Relaxed crystal structures

GdSi2 (P6/mmm), relaxed in r2SCAN:
{"group": "P6/mmm", "cell": {"a": 4.066, "c": 4.054}, "sites": [["Gd", "1a", 0, 0, 0], ["Si", "2d", "1/3", "2/3", 0.5]]}

GdSn2 (Cmcm), relaxed in r2SCAN:
{"group": "Cmcm", "cell": {"a": 4.432, "b": 16.681, "c": 4.35}, "sites": [["Gd", "4c", 0, 0.1006, 0.25], ["Sn", "4c", 0, 0.4398, 0.25], ["Sn", "4c", 0, 0.7487, 0.25]]}

Gd2Bi (I4/mmm), relaxed in r2SCAN:
{"group": "I4/mmm", "cell": {"a": 4.619, "c": 17.293}, "sites": [["Gd", "4c", 0, 0.5, 0], ["Gd", "4e", 0, 0, 0.3248], ["Bi", "4e", 0, 0, 0.1391]]}

Y2Bi (I4/mmm), no spin, relaxed in r2SCAN:
{"group": "I4/mmm", "cell": {"a": 4.515, "c": 17.336}, "sites": [["Y", "4c", 0, 0.5, 0], ["Y", "4e", 0, 0, 0.3234], ["Bi", "4e", 0, 0, 0.1398]]}

LaGdBi (I4/mmm), relaxed in r2SCAN:
{"group": "I4/mmm", "cell": {"a": 4.713, "c": 17.982}, "sites": [["Gd", "4c", 0, 0.5, 0], ["La", "4e", 0, 0, 0.3229], ["Bi", "4e", 0, 0, 0.1328]]}

GdTiGe (I4/mmm), relaxed in r2SCAN:
{"group": "I4/mmm", "cell": {"a": 4.072, "c": 15.553}, "sites": [["Ti", "4c", 0, 0.5, 0], ["Gd", "4e", 0, 0, 0.3247], ["Ge", "4e", 0, 0, 0.12]]}

Gd2Bi (P4/nmm), relaxed in r2SCAN:
{"group": "P4/nmm", "origin": 2, "cell": {"a": 4.552, "c": 8.86}, "sites": [["Gd", "2a", 0.75, 0.25, 0], ["Gd", "2c", 0.25, 0.25, 0.6418], ["Bi", "2c", 0.25, 0.25, 0.2754]]}

GdInBi (P4/nmm), relaxed in PBE:
{"group": "P4/nmm", "origin": 2, "cell": {"a": 4.481, "c": 8.952}, "sites": [["In", "2a", 0.75, 0.25, 0], ["Gd", "2c", 0.25, 0.25, 0.6861], ["Bi", "2c", 0.25, 0.25, 0.3257]]}

Gd3IrAuIn (P3m1), relaxed in r2SCAN:
{"group": "P3m1", "cell": {"a": 5.063, "c": 6.356}, "sites": [["Ir", "1a", 0, 0, 0], ["Gd", "1b", "1/3", "2/3", 0.1924], ["Au", "1c", "2/3", "1/3", 0.4357], ["Gd", "1a", 0, 0, 0.5051], ["In", "1b", "1/3", "2/3", 0.7], ["Gd", "1c", "2/3", "1/3", 0.9129]]}

Gd3MgPtAu (P3m1), relaxed in r2SCAN:
{"group": "P3m1", "cell": {"a": 5.067, "c": 6.453}, "sites": [["Pt", "1a", 0, 0, 0], ["Gd", "1b", "1/3", "2/3", 0.2274], ["Au", "1c", "2/3", "1/3", 0.4686], ["Gd", "1a", 0, 0, 0.5423], ["Mg", "1b", "1/3", "2/3", 0.7328], ["Gd", "1c", "2/3", "1/3", 0.9391]]}

GdInBi (Cmcm), relaxed in r2SCAN:
{"group": "Cmcm", "cell": {"a": 4.415, "b": 35.356, "c": 4.583}, "sites": [["Gd", "4c", 0, 0.1117, 0.25], ["Gd", "4c", 0, 0.2933, 0.25], ["Bi", "4c", 0, 0.3831, 0.25], ["Bi", "4c", 0, 0.2034, 0.25], ["In", "4c", 0, 0.9617, 0.25], ["In", "4c", 0, 0.5326, 0.25]]}

Gd2Sb (I4/mmm), relaxed in r2SCAN:
{"group": "I4/mmm", "cell": {"a": 4.531, "c": 17.1}, "sites": [["Gd", "4c", 0, 0.5, 0], ["Gd", "4e", 0, 0, 0.3223], ["Sb", "4e", 0, 0, 0.1372]]}
